Relaxed crystal structures

K3GaTe3 (P21/c), relaxed in r2SCAN+rVV10:
{"group": "P2_1/c", "cell": {"a": 8.572, "b": 13.508, "c": 11.209, "beta": 127.31}, "sites": [["K", "4e", 0.1202, 0.1878, 0.4092], ["K", "4e", 0.3361, 0.5943, 0.1013], ["K", "4e", 0.359, 0.6119, 0.5243], ["Ga", "4e", 0.0669, 0.5655, 0.6667], ["Te", "4e", 0.135, 0.0593, 0.7308], ["Te", "4e", 0.1653, 0.1121, 0.1295], ["Te", "4e", 0.3618, 0.6884, 0.8183]]}

Ba2YInTe5 (Cmc21), relaxed in r2SCAN+rVV10:
{"group": "Cmc2_1", "cell": {"a": 4.549, "b": 20.261, "c": 14.211}, "sites": [["Ba", "4a", 0, 0.1192, 0], ["Ba", "4a", 0, 0.1304, 0.3662], ["Y", "4a", 0, 0.2088, 0.664], ["In", "4a", 0, 0.4439, 0.2489], ["Te", "4a", 0, 0.0492, 0.6315], ["Te", "4a", 0, 0.2922, 0.0206], ["Te", "4a", 0, 0.3097, 0.3171], ["Te", "4a", 0, 0.3563, 0.6809], ["Te", "4a", 0, 0.4957, 0.9208]]}
